Relaxed structures from a DFT study of a single Cu adatom on one layer of pseudomorphic W on Mo(110)

They can include metastable forms and reference structures, such as a clean host or a free molecule. Learned potentials proposed many of the starting structures, and made any amorphous part.

A clean slab (Mo48W16), relaxed in r2SCAN+rVV10 with the first 32 atoms held:
64
Lattice="10.8887 0 0 -3.6296 10.266 0 0 0 22.2" pbc="T T F"
Mo 0 0 2
Mo 2.722 0 2
Mo 5.444 0 2
Mo 8.166 0 2
Mo -0.907 2.567 2
Mo 1.815 2.567 2
Mo 4.537 2.567 2
Mo 7.259 2.567 2
Mo -1.815 5.133 2
Mo 0.907 5.133 2
Mo 3.63 5.133 2
Mo 6.352 5.133 2
Mo -2.722 7.7 2
Mo 0 7.7 2
Mo 2.722 7.7 2
Mo 5.444 7.7 2
Mo 0.907 1.283 4.223
Mo 3.63 1.283 4.223
Mo 6.352 1.283 4.223
Mo 9.074 1.283 4.223
Mo 0 3.85 4.223
Mo 2.722 3.85 4.223
Mo 5.444 3.85 4.223
Mo 8.166 3.85 4.223
Mo -0.907 6.416 4.223
Mo 1.815 6.416 4.223
Mo 4.537 6.416 4.223
Mo 7.259 6.416 4.223
Mo -1.815 8.983 4.223
Mo 0.907 8.983 4.223
Mo 3.63 8.983 4.223
Mo 6.352 8.983 4.223
Mo 0 0 6.453
Mo 2.722 0 6.453
Mo 5.444 0 6.453
Mo 8.166 0 6.453
Mo -0.907 2.567 6.453
Mo 1.815 2.567 6.453
Mo 4.537 2.567 6.453
Mo 7.259 2.567 6.453
Mo -1.815 5.133 6.453
Mo 0.907 5.133 6.453
Mo 3.63 5.133 6.453
Mo 6.352 5.133 6.453
Mo -2.722 7.7 6.453
Mo 0 7.7 6.453
Mo 2.722 7.7 6.453
Mo 5.444 7.7 6.453
W 0.907 1.283 8.611
W 3.63 1.283 8.611
W 6.352 1.283 8.611
W 9.074 1.283 8.611
W 0 3.85 8.611
W 2.722 3.85 8.611
W 5.444 3.85 8.611
W 8.166 3.85 8.611
W -0.907 6.416 8.611
W 1.815 6.416 8.611
W 4.537 6.416 8.611
W 7.259 6.416 8.611
W -1.815 8.983 8.611
W 0.907 8.983 8.611
W 3.63 8.983 8.611
W 6.352 8.983 8.611

A clean slab (Mo48W16), relaxed in PBEsol with the first 32 atoms held:
64
Lattice="10.8412 0 0 -3.6138 10.2212 0 0 0 22.1032" pbc="T T F"
Mo 0 0 1.991
Mo 2.71 0 1.991
Mo 5.421 0 1.991
Mo 8.131 0 1.991
Mo -0.903 2.555 1.991
Mo 1.807 2.555 1.991
Mo 4.517 2.555 1.991
Mo 7.228 2.555 1.991
Mo -1.807 5.111 1.991
Mo 0.903 5.111 1.991
Mo 3.614 5.111 1.991
Mo 6.324 5.111 1.991
Mo -2.71 7.666 1.991
Mo 0 7.666 1.991
Mo 2.71 7.666 1.991
Mo 5.421 7.666 1.991
Mo 0.903 1.278 4.204
Mo 3.614 1.278 4.204
Mo 6.324 1.278 4.204
Mo 9.034 1.278 4.204
Mo 0 3.833 4.204
Mo 2.71 3.833 4.204
Mo 5.421 3.833 4.204
Mo 8.131 3.833 4.204
Mo -0.903 6.388 4.204
Mo 1.807 6.388 4.204
Mo 4.517 6.388 4.204
Mo 7.228 6.388 4.204
Mo -1.807 8.944 4.204
Mo 0.903 8.944 4.204
Mo 3.614 8.944 4.204
Mo 6.324 8.944 4.204
Mo 0 0 6.42
Mo 2.71 0 6.42
Mo 5.421 0 6.42
Mo 8.131 0 6.42
Mo -0.903 2.555 6.42
Mo 1.807 2.555 6.42
Mo 4.517 2.555 6.42
Mo 7.228 2.555 6.42
Mo -1.807 5.111 6.42
Mo 0.903 5.111 6.42
Mo 3.614 5.111 6.42
Mo 6.324 5.111 6.42
Mo -2.71 7.666 6.42
Mo 0 7.666 6.42
Mo 2.71 7.666 6.42
Mo 5.421 7.666 6.42
W 0.903 1.278 8.571
W 3.614 1.278 8.571
W 6.324 1.278 8.571
W 9.034 1.278 8.571
W 0 3.833 8.571
W 2.71 3.833 8.571
W 5.421 3.833 8.571
W 8.131 3.833 8.571
W -0.903 6.388 8.571
W 1.807 6.388 8.571
W 4.517 6.388 8.571
W 7.228 6.388 8.571
W -1.807 8.944 8.571
W 0.903 8.944 8.571
W 3.614 8.944 8.571
W 6.324 8.944 8.571

A clean slab (Mo48W16), relaxed in RPBE with the first 32 atoms held:
64
Lattice="10.9981 0 0 -3.666 10.3691 0 0 0 22.4231" pbc="T T F"
Mo 0 0 2.02
Mo 2.75 0 2.02
Mo 5.499 0 2.02
Mo 8.249 0 2.02
Mo -0.916 2.592 2.02
Mo 1.833 2.592 2.02
Mo 4.583 2.592 2.02
Mo 7.332 2.592 2.02
Mo -1.833 5.185 2.02
Mo 0.917 5.185 2.02
Mo 3.666 5.185 2.02
Mo 6.416 5.185 2.02
Mo -2.749 7.777 2.02
Mo 0 7.777 2.02
Mo 2.75 7.777 2.02
Mo 5.499 7.777 2.02
Mo 0.916 1.296 4.265
Mo 3.666 1.296 4.265
Mo 6.416 1.296 4.265
Mo 9.165 1.296 4.265
Mo 0 3.888 4.265
Mo 2.75 3.888 4.265
Mo 5.499 3.888 4.265
Mo 8.249 3.888 4.265
Mo -0.916 6.481 4.265
Mo 1.833 6.481 4.265
Mo 4.583 6.481 4.265
Mo 7.332 6.481 4.265
Mo -1.833 9.073 4.265
Mo 0.916 9.073 4.265
Mo 3.666 9.073 4.265
Mo 6.416 9.073 4.265
Mo 0 0 6.517
Mo 2.75 0 6.517
Mo 5.499 0 6.517
Mo 8.249 0 6.517
Mo -0.916 2.592 6.517
Mo 1.833 2.592 6.517
Mo 4.583 2.592 6.517
Mo 7.332 2.592 6.517
Mo -1.833 5.185 6.517
Mo 0.917 5.185 6.517
Mo 3.666 5.185 6.517
Mo 6.416 5.185 6.517
Mo -2.749 7.777 6.517
Mo 0 7.777 6.517
Mo 2.75 7.777 6.517
Mo 5.499 7.777 6.517
W 0.916 1.296 8.693
W 3.666 1.296 8.693
W 6.416 1.296 8.693
W 9.165 1.296 8.693
W 0 3.888 8.693
W 2.75 3.888 8.693
W 5.499 3.888 8.693
W 8.249 3.888 8.693
W -0.916 6.481 8.693
W 1.833 6.481 8.693
W 4.583 6.481 8.693
W 7.332 6.481 8.693
W -1.833 9.073 8.693
W 0.916 9.073 8.693
W 3.666 9.073 8.693
W 6.416 9.073 8.693
